Relaxed structures: In0.4375Al0.5625As/AlAs on In0.4375Al0.5625As(001)

Each layer is strained to the substrate's lattice, and an alloy is one quasirandom cell.

Bulk AlAs, strained in its (001) plane (AlAs), relaxed in r2SCAN+rVV10:
{"group": "I-4m2", "cell": {"a": 4.137, "c": 5.477}, "sites": [["Al", "2a", 0, 0, 0], ["As", "2d", 0, 0.5, 0.75]]}

A superlattice of the two layers (38 Al, 48 As and 10 In atoms), relaxed in r2SCAN:
96
Lattice="8.2731 0 0 0 8.2731 0 0 0 33.9363" pbc="T T T"
Al 4.151 4.151 0.76
In 8.248 4.15 0.792
Al 4.152 8.258 0.801
In 8.25 8.259 0.801
As 2.179 4.227 2.205
As 2.164 8.184 2.244
As 6.101 0.003 2.321
As 6.081 4.134 2.283
In 2.12 2.086 3.713
Al 6.154 2.086 3.678
Al 2.116 6.187 3.668
Al 6.156 6.188 3.665
As 8.269 6.106 4.97
As 8.157 2.167 5.094
As 4.139 6.203 5.106
As 4.261 2.068 5.234
Al 4.166 4.17 6.527
Al 8.234 4.174 6.512
Al 4.17 8.238 6.528
In 8.232 8.237 6.523
As 2.073 4.14 7.826
As 2.176 0.001 7.922
As 6.19 4.251 7.943
As 6.087 8.165 8.04
In 2.135 2.097 9.472
In 6.149 2.095 9.47
In 2.132 6.181 9.473
Al 6.155 6.184 9.473
As 8.171 6.2 10.837
As 0.004 2.071 10.956
As 4.257 6.183 11.053
As 4.144 2.084 11.172
Al 4.173 4.168 12.502
In 8.232 4.175 12.475
Al 4.174 8.237 12.471
In 8.234 8.232 12.465
As 2.16 4.257 13.898
As 2.166 8.151 13.883
As 6.108 4.139 14.027
As 6.103 8.269 14.011
In 2.102 2.064 15.335
Al 6.172 2.064 15.384
Al 2.102 6.208 15.375
Al 6.173 6.207 15.388
As 0.003 6.209 16.726
As 8.187 2.065 16.798
As 4.135 6.206 16.8
As 4.225 2.066 16.874
Al 8.26 4.152 18.137
Al 8.26 8.258 18.143
Al 4.15 4.152 18.188
Al 4.15 8.257 18.19
As 2.057 4.137 19.519
As 6.218 4.154 19.55
As 2.057 8.272 19.522
As 6.217 8.256 19.553
Al 2.062 2.069 20.896
Al 6.212 2.069 20.903
Al 2.062 6.204 20.899
Al 6.212 6.204 20.932
As 0.002 2.068 22.278
As 4.135 2.069 22.268
As 0.008 6.205 22.29
As 4.129 6.205 22.279
Al 4.134 0.002 23.649
Al 4.134 4.134 23.649
Al 0.003 0.002 23.651
Al 0.003 4.134 23.651
As 2.066 0.001 25.024
As 6.207 0 25.019
As 2.066 4.135 25.023
As 6.207 4.136 25.018
Al 2.063 2.069 26.392
Al 6.21 2.069 26.391
Al 2.063 6.204 26.393
Al 6.21 6.204 26.392
As 4.135 2.069 27.746
As 0.001 2.07 27.775
As 0 6.203 27.78
As 4.136 6.204 27.751
Al 4.135 0.003 29.112
Al 4.135 4.133 29.116
Al 0.002 0.003 29.152
Al 0.002 4.134 29.158
As 2.09 0.002 30.508
As 6.183 0.008 30.495
As 2.092 4.134 30.515
As 6.182 4.129 30.503
Al 2.106 2.064 31.891
Al 6.168 2.064 31.885
Al 2.107 6.208 31.881
Al 6.17 6.209 31.852
As 8.26 6.208 33.132
As 8.271 2.065 33.164
As 4.139 2.058 33.337
As 4.156 6.214 33.305
